Relaxed structures: I41/amd Sn(101) on Pnma IrGe(001)

5 cells of Sn(101) on 5 of IrGe(001), with [10-1] along [1-10]; the film is strained by +2.9% and −1.1% in the plane and −0.3% along its normal. The learned potential PET-MAD placed the film on the substrate, for up to three pairs of terminations. DFT then relaxed up to 6 Å on each side of the interface, with the rest of the substrate held and the rest of the film rigid, and the same atoms of each slab alone.

The interface (Ge40Ir40Sn50), relaxed in r2SCAN+rVV10:
130
Lattice="3.5508 5.5598 0 -14.2032 5.5598 0 0 0 38.4" pbc="T T F"
Ge -2.662 1.665 6.87
Ge 0.889 1.665 6.87
Ge -9.763 7.224 6.87
Ge -6.212 7.224 6.87
Ge -2.661 7.224 6.87
Ir -11.542 5.581 7.576
Ir -7.991 5.581 7.576
Ir -4.441 5.581 7.576
Ir -0.89 5.581 7.576
Ir 2.661 5.581 7.576
Ir -4.438 2.823 8.012
Ir -0.887 2.823 8.012
Ir -11.54 8.383 8.012
Ir -7.989 8.383 8.012
Ir -4.438 8.383 8.012
Ge -9.765 4.479 8.837
Ge -6.214 4.479 8.837
Ge -2.663 4.479 8.837
Ge 0.888 4.479 8.837
Ge -9.765 10.038 8.837
Ge -0.888 1.095 9.81
Ge -11.54 6.654 9.81
Ge -7.99 6.654 9.81
Ge -4.439 6.654 9.81
Ge -0.888 6.654 9.81
Ir -6.216 2.783 10.621
Ir -2.665 2.783 10.621
Ir 0.886 2.783 10.621
Ir -9.766 8.342 10.621
Ir -6.216 8.342 10.621
Ir -13.316 5.566 11.139
Ir -9.765 5.566 11.139
Ir -6.215 5.566 11.139
Ir -2.664 5.566 11.139
Ir 0.887 5.566 11.139
Ge -7.989 3.842 11.971
Ge -4.439 3.842 11.971
Ge -0.888 3.842 11.971
Ge -11.54 9.402 11.971
Ge -7.989 9.402 11.971
Ge -2.663 1.718 12.944
Ge 0.888 1.718 12.944
Ge -9.765 7.277 12.944
Ge -6.214 7.277 12.944
Ge -2.663 7.277 12.944
Ir -0.875 5.538 13.748
Ir -7.986 5.54 13.777
Ir -11.532 5.559 13.783
Ir -4.46 5.572 13.775
Ir 2.66 5.559 13.769
Ir -4.445 2.782 14.262
Ir -0.889 2.771 14.3
Ir -11.526 8.33 14.306
Ir -7.996 8.344 14.272
Ir -4.427 8.331 14.324
Ge -9.772 4.448 15.098
Ge 0.906 4.448 15.085
Ge -6.201 4.472 15.12
Ge -2.688 4.467 15.062
Ge -9.769 10.032 15.085
Ge -0.869 6.596 15.98
Ge -8.012 6.659 16.013
Ge -0.973 1.109 16.082
Ge -11.45 6.622 16.095
Ge -4.449 6.652 16.126
Ir 0.988 2.733 16.895
Ir -6.003 2.761 16.928
Ir -2.872 2.756 16.903
Ir -6.381 8.339 16.954
Ir -9.679 8.351 16.969
Ir 0.828 5.531 17.444
Ir -13.348 5.584 17.364
Ir -2.584 5.563 17.385
Ir -9.662 5.558 17.452
Ir -6.313 5.599 17.456
Ge -0.924 3.775 17.928
Ge -7.945 3.752 17.968
Ge -11.523 9.553 18.139
Ge -4.443 4.188 18.218
Ge -8.009 9.701 18.244
Sn 0.48 1.535 19.476
Sn -2.454 1.741 19.481
Sn -2.853 7.109 19.524
Sn -9.637 7.287 19.514
Sn -5.816 7.31 19.524
Sn -7.694 5.129 20.335
Sn -0.326 4.816 20.387
Sn -4.481 3.362 20.798
Sn -11.78 8.835 20.82
Sn -7.394 9.376 20.867
Sn -3.09 5.412 22.439
Sn -12.891 6.98 22.993
Sn -7.822 3.656 23.105
Sn 0.772 5.908 23.086
Sn -8.532 7.888 23.145
Sn -10.243 5.54 23.311
Sn -0.99 3.395 23.434
Sn -5.766 6.661 23.432
Sn -10.779 9.982 23.369
Sn -5.08 2.339 23.513
Sn -2.007 1.658 25.659
Sn -6.978 4.994 25.659
Sn -2.717 6.106 25.659
Sn -11.949 8.329 25.659
Sn -7.689 9.441 25.659
Sn -4.322 3.586 26.238
Sn -0.061 4.698 26.238
Sn -13.554 5.81 26.238
Sn -9.293 6.922 26.238
Sn -5.032 8.034 26.238
Sn -1.155 3.015 28.615
Sn -10.387 5.239 28.615
Sn -6.126 6.351 28.615
Sn -1.865 7.463 28.615
Sn -11.097 9.687 28.615
Sn -7.774 3.763 28.932
Sn -3.513 4.875 28.932
Sn 0.748 5.987 28.932
Sn -12.745 7.099 28.932
Sn -8.484 8.211 28.932
Sn -4.531 3.263 31.305
Sn -0.27 4.375 31.305
Sn -13.763 5.487 31.305
Sn -9.502 6.599 31.305
Sn -5.241 7.711 31.305
Sn -1.886 1.84 31.532
Sn -6.857 5.176 31.532
Sn -2.597 6.288 31.532
Sn -11.829 8.512 31.532
Sn -7.568 9.624 31.532

The strained slab of I41/amd Sn(101) alone (Sn50), relaxed in r2SCAN+rVV10:
50
Lattice="3.5508 5.5598 0 -14.2032 5.5598 0 0 0 25.6" pbc="T T F"
Sn -4.418 3.29 7.344
Sn -0.157 4.402 7.344
Sn -13.65 5.514 7.344
Sn -9.389 6.626 7.345
Sn -5.128 7.738 7.344
Sn -1.754 1.905 7.463
Sn -6.725 5.241 7.463
Sn -2.465 6.353 7.464
Sn -11.697 8.577 7.463
Sn -7.435 9.689 7.464
Sn -7.729 3.656 9.848
Sn -3.468 4.768 9.848
Sn 0.793 5.88 9.848
Sn -12.7 6.992 9.848
Sn -8.439 8.105 9.848
Sn -5.126 2.178 10.223
Sn -0.866 3.29 10.223
Sn -10.097 5.514 10.224
Sn -5.837 6.626 10.223
Sn -10.808 9.961 10.223
Sn -1.963 1.618 12.51
Sn -6.934 4.954 12.51
Sn -2.673 6.066 12.51
Sn -11.905 8.29 12.51
Sn -7.644 9.402 12.51
Sn -4.277 3.546 13.088
Sn -0.016 4.658 13.088
Sn -13.509 5.77 13.088
Sn -9.248 6.882 13.088
Sn -4.987 7.994 13.088
Sn -1.11 2.975 15.466
Sn -10.342 5.199 15.466
Sn -6.081 6.311 15.466
Sn -1.82 7.423 15.466
Sn -11.052 9.647 15.466
Sn -7.729 3.724 15.782
Sn -3.468 4.836 15.782
Sn 0.793 5.948 15.782
Sn -12.7 7.06 15.782
Sn -8.439 8.172 15.782
Sn -4.486 3.223 18.156
Sn -0.225 4.335 18.156
Sn -13.718 5.447 18.156
Sn -9.457 6.559 18.156
Sn -5.196 7.671 18.156
Sn -1.842 1.8 18.382
Sn -6.813 5.136 18.382
Sn -2.552 6.248 18.382
Sn -11.784 8.472 18.382
Sn -7.523 9.584 18.382
